Relaxed structures: amorphous SiO2/HfO2 with an oxide layer of 50% Lu and 50% Th

Each slab has the added oxide between SiO2 below and HfO2 above. Learned potentials melted, quenched and relaxed it. DFT then relaxed only its middle, for up to 12 steps.

A slab (Hf24Lu4O110Si24Th4), relaxed in r2SCAN:
166
Lattice="10.5 0 0 0 10.5 0 0 0 30" pbc="T T F"
O 9.397 2.346 5.474
O 0.727 4.237 5.508
O 8.346 4.826 5.481
O 1.41 1.772 5.944
Si 9.644 3.925 5.876
O 10.32 10.194 5.965
O 6.551 6.678 6.088
O 3.377 3.662 6.152
Si 10.37 1.303 6.26
Si 1.814 3.294 6.354
O 2.364 9.515 6.469
Si 7.235 5.285 6.598
O 6.019 4.172 6.743
O 4.699 8.564 6.693
Si 0.819 9.331 6.92
O 4.219 6.012 7.013
Si 4.443 4.417 7.135
Si 5.361 7.169 7.08
O 0.429 7.787 7.248
O 9.6 4.135 7.463
Si 3.451 9.07 7.597
O 9.992 1.498 7.842
O 1.483 3.366 7.952
O 7.773 5.666 8.107
O 2.749 7.837 8.435
O 0.869 9.965 8.42
Si 0.24 4.218 8.581
Si 1.226 7.245 8.597
O 5.928 7.349 8.608
O 4.053 10.207 8.6
O 4.112 3.984 8.66
O 0.948 5.666 8.693
Si 10.428 0.563 9.095
Si 8.011 4.807 9.484
O 6.791 3.75 9.592
O 5.19 1.617 9.819
Si 5.192 3.279 9.829
O 9.561 4.241 9.82
O 7.547 8.854 9.787
O 0.748 1.659 9.949
Si 6.767 7.463 9.932
O 9.156 0.245 9.983
O 0.667 7.833 9.983
Si 4.201 0.323 10.125
O 7.781 6.21 10.373
O 2.984 1.033 10.935
Si 8.364 9.713 10.883
O 4.507 9.494 11.056
O 4.745 3.834 11.238
Si 1.63 1.834 11.287
O 3.587 6.806 11.29
O 6.094 7.52 11.429
Si 0.34 7.858 11.559
O 9.373 8.668 11.602
O 1.747 3.424 11.657
Si 4.504 8.009 11.83
O 10.239 6.438 12.06
O 7.461 10.299 12.078
Lu 3.384 4.942 12.287
O 0.789 1.082 12.444
Lu 8.108 6.881 12.525
O 1.413 8.553 12.484
O 8.254 4.604 12.591
Lu 0.022 4.415 12.784
O 4.465 7.992 13.438
Si 7.826 10.154 13.691
O 1.667 5.351 13.777
O 9.128 0.576 13.916
Si 0.155 1.149 13.952
O 8.16 8.578 13.973
Si 7.972 4.71 14.186
O 0.055 2.74 14.303
O 7.077 6.078 14.331
O 4.014 4.894 14.437
O 6.565 0.1 14.607
Th 2.181 8.863 14.619
O 9.487 5.148 14.662
O 1.095 0.342 14.949
O 7.452 3.451 14.997
Si 2.588 5.401 15.129
Lu 5.196 6.687 15.31
O 4.057 9.822 15.426
O 0.314 7.987 15.525
O 3.022 6.899 15.628
Si 5.612 9.923 15.802
O 6.233 8.44 16.141
Th 8.825 7.831 16.152
Th 10.251 3.752 16.434
O 1.857 4.688 16.401
Th 6.513 2.957 16.904
O 5.568 5.197 16.935
O 5.734 0.506 17.042
O 8.872 9.837 16.992
O 8.953 5.577 17.106
O 8.685 2.271 17.177
Hf 8.906 0.559 18.49
O 0.382 1.678 18.645
O 0.16 4.338 18.704
O 7.191 4.285 18.747
O 6.894 1.739 18.845
O 3.632 4.317 18.762
O 3.628 6.809 18.787
O 0.2 6.866 18.826
O 7.144 6.881 18.834
O 3.536 9.616 18.763
O 3.638 1.584 18.924
Hf 5.346 5.554 18.95
Hf 5.322 0.309 19.14
Hf 1.955 5.492 19.058
Hf 8.882 5.65 19.102
Hf 1.884 0.304 19.289
O 10.444 9.781 19.281
O 7.47 9.815 19.378
Hf 0.125 2.942 20.292
Hf 3.681 3.007 20.344
Hf 3.636 8.188 20.28
Hf 7.19 3.002 20.397
Hf 0.279 8.142 20.361
Hf 7.013 8.171 20.371
O 1.876 4.112 20.545
O 5.423 4.128 20.498
O 5.306 9.331 20.539
O 8.937 4.215 20.583
O 8.931 1.636 20.665
O 1.954 9.333 20.694
O 1.848 1.584 20.832
O 5.387 1.581 20.835
O 1.915 6.791 20.754
O 5.374 6.839 20.765
O 8.906 7.164 20.751
O 0.14 2.763 22.466
O 3.646 2.759 22.463
O 7.146 2.761 22.464
O 0.139 8.014 22.478
O 3.646 8.011 22.476
O 7.147 8.013 22.477
O 0.147 0.235 22.664
O 3.648 0.232 22.661
O 7.149 0.233 22.664
O 0.149 5.488 22.671
O 3.648 5.486 22.667
O 7.15 5.486 22.669
Hf 1.898 1.348 22.947
Hf 5.399 1.347 22.947
Hf 8.897 1.351 22.949
Hf 1.898 6.601 22.961
Hf 5.4 6.599 22.96
Hf 8.898 6.604 22.964
Hf 3.648 4.01 24.05
Hf 0.148 4.012 24.053
Hf 7.149 4.01 24.052
Hf 0.147 9.267 24.059
Hf 3.648 9.266 24.056
Hf 7.148 9.265 24.058
O 1.897 2.718 24.417
O 5.398 2.717 24.419
O 8.896 2.718 24.424
O 1.895 7.971 24.431
O 5.397 7.97 24.432
O 8.895 7.971 24.439
O 1.902 5.158 24.484
O 5.398 5.157 24.482
O 8.9 5.159 24.485
O 1.899 10.413 24.478
O 5.397 10.413 24.479
O 8.898 10.415 24.481

A slab (Hf24Lu4O110Si24Th4), relaxed in r2SCAN:
166
Lattice="10.5 0 0 0 10.5 0 0 0 30" pbc="T T F"
O 9.19 0.723 5.433
O 6.332 1.3 5.412
O 3.861 0.31 5.575
O 1.359 10.039 5.659
O 3.289 8.157 5.839
O 3.444 5.372 5.992
Si 7.74 1.018 6.186
Si 2.856 9.693 6.221
Si 10.483 0.13 6.304
Si 4.929 1.329 6.266
O 4.402 2.863 6.346
Si 3.821 6.833 6.618
O 5.456 6.79 6.635
Si 3.469 4.04 6.941
O 7.414 4.981 6.905
O 1.947 3.514 6.991
O 8.003 7.577 7.001
O 7.447 10.14 6.968
O 9.841 3.925 7.139
O 0.426 1.409 7.174
O 7.867 2.301 7.173
O 9.927 9.384 7.177
Si 6.879 6.454 7.33
Si 0.567 2.962 7.565
Si 8.284 3.799 7.601
Si 8.409 9.022 7.606
O 5.157 0.792 7.799
O 3.045 9.826 7.852
O 3.082 6.84 8.096
O 3.98 4.497 8.446
O 5.314 8.679 8.619
Si 4.472 10.071 8.625
O 6.716 6.516 8.949
O 0.556 2.949 9.183
O 8.104 3.951 9.193
O 8.279 9.181 9.198
Si 3.304 5.783 9.261
Si 5.659 7.455 9.707
Si 9.633 3.599 9.955
O 4.25 0.073 10.137
O 1.927 5.728 10.097
O 4.416 6.496 10.198
O 10.35 7.621 10.158
Si 9.405 8.954 10.409
O 10.275 10.355 10.406
O 10.013 5.008 10.614
Si 0.522 6.269 10.826
O 9.379 2.36 10.975
O 6.323 7.851 11.115
Si 10.429 1.161 11.333
O 1.475 1.56 11.373
Si 4.51 0.202 11.734
O 8.738 8.919 11.86
O 6.066 0.275 12.093
O 2.634 3.747 12.329
O 3.83 1.494 12.444
O 0.904 6.48 12.365
O 3.68 9.451 12.385
Si 6.395 7.093 12.543
Si 2.388 2.198 12.551
O 7.533 5.917 12.749
O 10.026 0.881 12.922
O 4.994 6.487 13.026
Th 2.911 5.67 13.253
Th 7.741 10.188 13.382
O 6.659 8.236 13.682
Si 3.175 9.248 13.912
O 1.592 1.949 13.979
O 2.527 7.757 13.992
O 1.717 10 14.21
Si 0.52 0.651 14.288
Si 8.156 5.838 14.255
O 8.996 7.197 14.515
O 9.192 4.591 14.586
O 9.821 9.871 14.718
O 1.319 5.175 15.04
O 4.337 9.376 14.97
Th 0.45 7.939 15.096
Lu 5.375 7.544 15.315
O 7.031 5.899 15.431
O 3.957 5.937 15.473
O 7.525 0.291 15.578
Si 10.378 4.723 15.716
O 0.183 1.155 15.869
O 10.192 6.076 16.639
Hf 9.029 0.05 16.691
O 10.456 3.52 16.784
O 2.08 8.112 16.762
Hf 1.648 1.97 17.086
Th 2.591 5.855 17.096
Lu 8.153 6.805 17.102
O 6.386 8.099 17.121
O 9.512 8.654 17.067
O 2.774 3.562 17.232
O 2.842 0.444 17.316
Hf 2.469 9.322 18.397
O 7.941 5.202 18.612
O 8.152 10.302 18.625
O 0.564 10.449 18.6
O 4.214 5.306 18.816
O 7.985 2.511 18.882
O 1.258 5.117 18.939
O 4.256 8.238 18.908
O 1.153 2.448 18.983
Lu 9.748 3.848 18.987
Hf 6.253 8.834 19.007
O 4.434 2.56 19.149
O 8.041 7.746 19.127
O 1.005 7.903 19.138
Lu 6.227 3.815 19.201
Hf 9.752 8.96 19.336
Hf 2.804 3.782 19.502
O 6.007 0.064 20.004
O 2.769 0.024 20.153
Hf 7.976 1.2 20.359
Hf 0.891 1.058 20.498
Hf 7.988 6.265 20.54
Hf 4.37 6.569 20.508
Hf 4.426 1.179 20.561
O 9.729 5.249 20.605
Hf 1.034 6.423 20.566
O 6.192 5.293 20.678
O 9.757 2.427 20.849
O 6.141 7.817 20.834
O 9.675 10.41 20.76
O 2.795 5.182 20.942
O 2.655 2.42 21.044
O 6.296 2.413 20.985
O 2.73 7.682 21.049
O 9.736 7.718 21.011
O 0.973 1.308 22.631
O 4.47 1.309 22.633
O 7.972 1.308 22.632
O 0.974 6.559 22.636
O 4.471 6.558 22.637
O 7.969 6.56 22.636
O 0.971 3.83 22.824
O 4.471 3.831 22.829
O 7.972 3.831 22.827
O 0.971 9.08 22.827
O 4.474 9.083 22.826
O 7.97 9.08 22.83
Hf 2.72 2.712 23.117
Hf 6.221 2.713 23.117
Hf 9.721 2.712 23.116
Hf 2.722 7.963 23.12
Hf 6.22 7.961 23.122
Hf 9.721 7.962 23.121
Hf 0.972 0.047 24.213
Hf 4.473 0.047 24.214
Hf 7.972 0.046 24.215
Hf 0.972 5.296 24.215
Hf 4.471 5.296 24.218
Hf 7.971 5.296 24.216
O 2.72 1.336 24.589
O 6.222 1.331 24.584
O 9.721 1.332 24.585
O 2.719 4.145 24.643
O 6.222 4.141 24.646
O 9.722 4.143 24.644
O 2.721 6.587 24.592
O 6.218 6.582 24.592
O 9.721 6.583 24.59
O 2.723 9.397 24.642
O 9.722 9.393 24.647
O 6.22 9.39 24.651

A slab (Hf24Lu4O110Si24Th4), relaxed in r2SCAN:
166
Lattice="10.5 0 0 0 10.5 0 0 0 29" pbc="T T F"
O 3.067 4.83 5.088
O 5.625 4.54 5.208
O 4.667 7.1 5.156
O 2.52 8.545 5.283
O 5.421 1.825 5.469
O 1.335 2.779 5.498
O 0.708 10.421 5.54
Si 4.436 5.567 5.602
O 0.04 7.7 5.618
O 4.965 9.688 5.601
O 9.241 5.176 5.729
Si 4.02 8.399 5.892
O 3.071 0.876 5.989
O 7.597 3.036 5.967
Si 1.106 8.886 6.001
Si 1.522 1.25 6.103
Si 5.995 3.208 6.073
Si 2.011 4.146 6.13
Si 4.64 0.647 6.234
Si 10.241 6.297 6.396
O 1.077 5.396 6.584
Si 8.636 4.002 6.698
O 4.352 5.691 7.223
O 9.753 3.099 7.439
O 2.792 3.655 7.483
O 3.855 8.33 7.522
O 1.115 1.322 7.648
O 5.402 3.393 7.597
O 1.316 8.785 7.627
O 5.012 0.699 7.819
O 9.558 6.74 7.815
O 7.817 4.798 7.854
Si 4.153 4.334 8.082
Si 10.461 2.067 8.457
Si 2.661 8.774 8.544
Si 8.626 5.834 8.784
O 9.389 0.956 8.984
O 7.55 9.277 9.195
Si 4.372 0.584 9.306
O 3.026 10.168 9.258
O 0.709 2.955 9.563
O 4.034 5.042 9.559
O 2.64 7.518 9.585
O 7.636 6.73 9.681
O 3.968 2.055 9.873
O 9.566 5.093 9.865
O 5.228 7.485 9.909
Si 8.724 10.272 9.904
Si 6.774 8.037 10.02
Si 3.87 6.588 10.184
O 5.326 10.486 10.465
O 9.796 9.381 10.668
O 7.811 0.627 11.012
Si 1.11 2.921 11.089
Si 3.942 2.472 11.458
O 2.607 3.462 11.509
Si 9.543 5.051 11.492
O 6.827 8.664 11.543
O 0.935 1.376 11.554
Si 6.509 10.28 11.569
O 3.396 6.37 11.73
O 0.244 3.975 11.932
O 5.293 3.057 12.013
O 8.137 4.457 11.968
O 10.227 6.373 12.119
O 3.443 1.193 12.389
Lu 10.411 8.46 12.446
Si 1.886 0.876 12.771
O 6.304 0.3 13.057
O 1.686 9.827 13.138
Th 7.207 2.839 13.184
Th 2.081 5.54 13.293
O 1.519 1.874 14.004
O 9.04 8.75 13.952
O 1.081 7.467 14.196
O 9.371 3.773 14.314
O 3.513 4.125 14.313
O 8.34 1.386 14.489
O 3.476 6.672 14.771
Lu 7.513 9.975 14.752
O 6.913 4.229 15.044
Th 2.954 8.771 15.002
O 5.022 1.862 15.417
Hf 3.088 2.453 15.366
Si 8.494 4.522 15.439
O 6.189 6.685 15.525
Th 10.227 1.863 15.685
Lu 9.949 7.978 15.745
O 5.407 9.188 15.655
Lu 4.784 5.258 15.816
O 9.096 5.917 15.994
O 1.373 3.652 16.13
O 9.486 10.218 16.202
O 2.181 0.793 16.265
Si 6.241 7.976 16.42
O 7.774 8.565 16.544
O 1.562 8.746 16.597
O 8.812 3.515 16.764
O 3.77 3.374 17.093
Hf 5.329 1.948 17.389
O 3.538 5.918 17.705
Hf 2.048 4.558 17.766
O 7.08 0.843 17.904
O 5.561 7.79 17.901
O 4.096 0.527 18.018
O 0.036 1.126 17.999
O 0.342 5.899 18.139
Hf 2.036 10.284 18.091
Hf 9.008 4.923 18.221
O 7.376 5.871 18.158
Hf 8.829 10.101 18.17
O 6.161 3.199 18.674
O 10.416 8.849 18.693
O 3.242 8.811 18.852
Hf 5.376 9.664 19.008
O 7.493 8.955 19.129
O 1.474 3.416 19.181
O 9.002 3.311 19.487
Hf 3.895 6.954 19.466
Hf 7 7.068 19.698
Hf 0.289 7.213 19.73
Hf 0.24 2.023 19.794
Hf 7.28 2.128 19.829
O 1.706 0.604 19.961
O 8.928 0.747 20.036
O 5.446 5.791 20.099
O 2.045 6.335 20.092
O 9.03 6.288 20.076
O 5.745 0.738 20.163
O 5.338 8.222 20.325
O 0.229 4.225 21.753
O 3.726 4.223 21.755
O 7.226 4.224 21.753
O 0.228 9.475 21.752
O 3.726 9.473 21.753
O 7.228 9.474 21.75
O 0.229 1.502 21.946
O 3.729 1.501 21.947
O 7.228 1.501 21.946
O 3.728 6.75 21.95
O 0.229 6.751 21.947
O 7.229 6.75 21.946
Hf 1.978 0.388 22.237
Hf 5.477 0.388 22.236
Hf 8.979 0.388 22.235
Hf 1.977 5.637 22.239
Hf 5.478 5.637 22.238
Hf 8.979 5.637 22.237
Hf 0.229 2.973 23.336
Hf 3.728 2.972 23.337
Hf 7.228 2.973 23.337
Hf 0.228 8.224 23.337
Hf 3.729 8.223 23.337
Hf 7.229 8.223 23.334
O 1.975 4.268 23.713
O 5.478 4.269 23.712
O 8.978 4.266 23.71
O 1.976 9.518 23.71
O 5.479 9.519 23.709
O 8.976 9.517 23.707
O 1.979 1.826 23.761
O 5.478 1.827 23.761
O 8.978 1.826 23.76
O 1.978 7.077 23.762
O 5.48 7.078 23.76
O 8.978 7.076 23.762

A slab (Hf24Lu4O110Si24Th4), relaxed in r2SCAN:
166
Lattice="10.5 0 0 0 10.5 0 0 0 29" pbc="T T F"
O 4.816 9.271 5.087
O 5.303 1.534 5.213
O 2.946 6.941 5.31
O 7.318 10.379 5.298
O 1.127 8.597 5.401
O 5.71 4.229 5.514
Si 5.718 0.02 5.66
O 1.994 0.681 5.73
O 5.503 6.865 5.795
Si 4.252 7.87 5.803
O 0.053 6.23 5.877
O 7.854 5.862 6.013
Si 1.434 7.113 5.996
O 9.991 10.393 6.004
Si 5.011 2.874 6.095
O 3.381 3.003 6.061
O 0.699 2.908 6.17
Si 1.025 9.971 6.229
Si 8.499 0.38 6.31
O 8.59 2.023 6.288
Si 6.28 5.552 6.301
Si 2.096 2.129 6.486
Si 9.253 5.872 6.845
Si 9.8 2.844 7.017
O 5.594 0.103 7.284
O 3.852 8.416 7.269
O 9.397 4.352 7.384
O 5.571 2.79 7.64
O 1.685 7.072 7.615
O 1.512 9.627 7.759
O 8.112 10.235 7.753
O 6.005 5.307 7.902
O 2.183 1.842 8.091
O 9.069 6.907 8.108
Si 2.499 8.381 8.151
O 10.091 1.973 8.354
Si 6.66 10.375 8.465
Si 5.738 3.947 8.778
Si 0.949 1.822 9.172
O 6.415 9.017 9.297
O 6.575 1.083 9.521
O 7.161 3.597 9.554
Si 9.523 7.209 9.638
O 2.951 8.49 9.669
O 10.438 8.549 9.766
O 0.84 0.473 10.012
O 4.666 3.878 10.008
O 1.051 2.989 10.29
O 10.362 5.994 10.331
Si 7.368 2.215 10.384
O 8.218 7.455 10.52
O 5.714 6.887 10.64
Si 6.728 8.1 10.594
Si 0.258 9.733 10.82
O 8.824 1.815 10.866
O 2.501 5.681 10.901
Si 3.111 9.194 11.105
O 3.928 0.035 11.2
Lu 4.479 5.522 11.432
Si 1.021 5.777 11.418
Lu 4.43 2.019 11.655
O 1.59 9.376 11.688
O 6.576 2.183 11.841
Si 0.989 2.896 11.903
O 6.758 9.063 11.933
O 9.669 9.827 11.998
O 3.613 7.981 12.11
O 2.481 2.571 12.445
O 0.752 4.487 12.425
O 1.027 7.034 12.534
O 0.015 2.073 12.852
O 4.708 3.998 13.018
Th 8.497 1.227 13.066
Si 2.535 7.454 13.187
Si 7.019 8.638 13.505
O 8.46 7.912 13.713
Hf 10.298 8.561 13.727
O 5.884 7.554 13.878
O 4.561 1.581 13.998
O 3.106 6.164 13.977
Lu 2.294 4.025 14.216
O 2.066 8.623 14.193
O 7.213 10.068 14.325
Si 5.059 3.1 14.383
O 9.912 10.252 14.63
O 6.564 3.287 14.873
O 10.489 7.267 15.238
Th 2.918 0.243 15.254
O 7.777 5.551 15.326
O 8.684 2.028 15.497
O 4.119 3.896 15.482
Th 5.502 6.126 15.507
O 2.127 2.187 15.636
O 1.475 4.942 15.881
O 4.206 8.017 16.092
Hf 8.689 0.152 16.245
Lu 2.019 7.098 16.155
Hf 7.955 3.801 16.376
Hf 8.866 6.929 16.482
O 6.837 7.71 16.529
O 1.608 9.435 16.571
O 9.282 8.899 17.028
O 9.458 4.953 17.114
O 4.062 10.497 17.153
O 3.4 5.868 17.443
Hf 5.443 8.889 17.405
O 6.888 10.446 17.394
Th 2.363 3.754 17.526
O 6.502 4.775 17.473
O 10.207 0.631 17.555
O 0.495 7.092 17.877
Hf 0.523 9.141 18.107
O 8.124 2.308 18.383
O 8.472 6.87 18.535
O 3.275 2.103 18.606
O 0.311 3.353 18.72
O 2.696 8.521 18.828
O 5.376 7.525 18.862
Hf 10.128 5.487 18.97
Hf 3.248 0.246 19.053
Hf 6.753 5.897 19.144
Hf 6.927 0.922 19.161
Hf 10.004 1.643 19.209
Hf 3.427 6.658 19.271
O 1.213 0.071 19.574
O 1.676 5.364 19.591
O 5.143 10.34 19.614
O 8.541 0.027 19.716
O 8.402 4.767 19.799
O 4.9 5.172 19.76
O 3.239 1.095 21.327
O 6.734 1.091 21.328
O 10.239 1.09 21.333
O 3.241 6.345 21.335
O 6.736 6.341 21.338
O 10.236 6.341 21.337
O 3.233 3.818 21.529
O 6.735 3.817 21.529
O 10.239 3.814 21.528
O 3.235 9.069 21.532
O 6.737 9.064 21.527
O 10.236 9.065 21.524
Hf 1.486 4.929 21.822
Hf 4.985 4.931 21.822
Hf 8.488 4.931 21.82
Hf 1.485 10.181 21.814
Hf 4.987 10.179 21.815
Hf 8.486 10.18 21.814
Hf 3.235 2.342 22.914
Hf 6.734 2.344 22.912
Hf 10.236 2.344 22.915
Hf 3.236 7.595 22.919
Hf 6.737 7.593 22.919
Hf 10.236 7.597 22.916
O 1.494 1.049 23.287
O 4.988 1.049 23.287
O 8.479 1.052 23.285
O 1.484 3.489 23.347
O 4.982 3.489 23.343
O 8.488 3.491 23.34
O 1.492 6.301 23.291
O 4.986 6.298 23.297
O 8.488 6.301 23.293
O 1.482 8.742 23.341
O 4.987 8.739 23.34
O 8.487 8.742 23.34

A slab (Hf24Lu4O110Si24Th4), relaxed in r2SCAN:
166
Lattice="10.5 0 0 0 10.5 0 0 0 29" pbc="T T F"
O 3.835 1.949 5.117
O 5.42 7.312 5.116
O 4.566 9.791 5.199
O 7.179 9.641 5.277
O 4.214 4.76 5.364
O 2.009 0.063 5.55
O 0.617 8.298 5.607
O 9.753 10.49 5.609
O 0.619 5.64 5.743
O 2.869 7.014 5.655
Si 5.799 8.831 5.682
Si 3.579 0.453 5.76
Si 4.319 6.324 5.859
O 7.817 1.751 5.966
Si 3.627 3.347 5.963
Si 8.202 0.136 6.089
O 2.006 3.444 6.141
Si 0.658 9.84 6.105
Si 1.352 7.005 6.203
O 9.778 3.491 6.251
Si 0.667 4.243 6.573
Si 8.435 2.931 6.951
O 3.978 0.544 7.338
O 5.976 8.555 7.275
O 4.425 3.103 7.359
O 7.401 4.099 7.474
O 4.625 6.351 7.462
O 0.725 9.852 7.714
O 8.092 10.269 7.684
O 1.272 7.04 7.837
O 9.253 6.106 7.859
Si 4.677 1.736 8.197
O 0.771 4.534 8.172
O 8.822 2.155 8.318
Si 5.634 7.336 8.288
O 6.238 1.427 8.521
Si 7.979 5.276 8.457
Si 0.238 6.023 8.555
Si 7.788 0.97 8.732
O 6.863 6.361 8.738
O 2.498 8.796 9.307
Si 1.158 9.764 9.291
O 3.981 2.038 9.615
O 5.011 8.023 9.599
O 1.728 0.728 9.807
O 8.507 4.623 9.85
O 0.113 6.199 10.139
O 7.938 0.469 10.271
Si 3.742 8.712 10.28
O 0.14 9.261 10.406
Si 3.056 1.179 10.598
Si 9.319 5.559 10.921
O 3.985 10.266 10.852
O 8.259 6.772 11.208
O 3.582 7.984 11.712
O 6.899 8.985 11.846
Si 7.621 10.494 11.777
O 2.904 1.887 12.022
O 9.816 4.844 12.241
Si 7.572 7.566 12.434
O 6.432 0.952 12.452
Lu 0.134 8.958 12.507
O 8.847 0.012 12.819
O 3.327 5.467 12.76
Si 2.885 7.008 12.905
O 1.329 7.286 12.884
O 7.61 3.326 13.219
O 6.664 6.571 13.345
Th 4.323 9.937 13.332
Lu 3.093 3.556 13.36
O 8.807 7.971 13.388
O 1.916 9.952 13.451
Si 6.582 2.204 13.564
O 5.025 2.725 13.747
O 3.772 7.708 14.127
Th 8.827 5.029 14.219
O 5.933 9.169 14.545
O 6.8 1.445 15.028
O 10.337 9.124 15.133
Th 8.037 9.745 15.074
O 3.611 0.561 15.222
O 2.011 3.705 15.317
O 10.351 6.309 15.341
O 9.823 3.36 15.403
Th 5.551 6.718 15.415
Hf 1.772 10.095 15.388
O 7.18 4.904 15.847
O 0.999 1.333 15.938
Lu 4.92 2.398 15.912
O 4.387 4.595 15.87
Si 0.732 2.931 15.989
Si 0.213 7.706 15.971
O 7.564 7.821 15.98
O 1.845 8.089 16.025
Hf 2.87 4.783 17.234
O 3.835 6.712 17.362
O 10.165 7.853 17.505
O 8.764 10.144 17.464
O 3.539 2.66 17.564
O 0.998 3.209 17.627
O 6.158 2.706 17.703
O 1.186 9.976 17.733
Hf 7.351 4.596 17.81
O 6.255 6.39 17.778
O 3.587 9.903 17.78
O 6.366 10.006 17.884
O 1.517 6.156 18.006
Hf 2.358 8.109 18.07
Lu 7.718 8.051 18.114
Hf 2.414 1.06 18.188
O 8.669 3.032 18.157
Hf 7.607 1.169 18.327
O 8.741 5.792 18.485
O 3.779 4.666 19.083
Hf 10.133 9.803 19.112
Hf 4.862 2.906 19.332
Hf 10.285 2.876 19.336
Hf 4.93 6.447 19.287
Hf 10.393 6.519 19.263
Hf 4.969 9.829 19.311
O 9.086 1.038 19.648
O 3.795 1.143 19.628
O 3.77 8.096 19.552
O 1.089 1.286 19.679
O 6.263 4.566 19.7
O 1.122 8.237 19.738
O 9.076 8.257 19.714
O 6.288 1.217 19.833
O 6.242 8.123 19.782
O 0.585 4.632 19.866
O 5.094 2.925 21.439
O 10.349 2.909 21.44
O 5.098 6.415 21.439
O 10.353 6.412 21.442
O 5.096 9.913 21.432
O 10.346 9.918 21.435
O 2.373 2.919 21.639
O 7.623 2.919 21.634
O 2.376 6.416 21.635
O 7.628 6.413 21.628
O 2.373 9.918 21.627
O 7.62 9.914 21.638
Hf 1.258 1.167 21.921
Hf 6.51 1.167 21.921
Hf 1.26 4.667 21.926
Hf 6.507 4.667 21.924
Hf 1.26 8.167 21.919
Hf 6.509 8.162 21.92
Hf 3.844 2.918 23.025
Hf 9.094 2.914 23.022
Hf 3.845 6.417 23.024
Hf 9.093 6.413 23.022
Hf 3.844 9.916 23.015
Hf 9.096 9.914 23.02
O 2.697 1.165 23.446
O 5.136 1.169 23.387
O 7.947 1.168 23.448
O 10.387 1.162 23.394
O 5.138 4.67 23.399
O 10.387 4.662 23.396
O 2.697 8.171 23.445
O 5.138 8.167 23.391
O 7.947 8.16 23.448
O 10.387 8.169 23.388
O 2.696 4.67 23.456
O 7.946 4.667 23.45
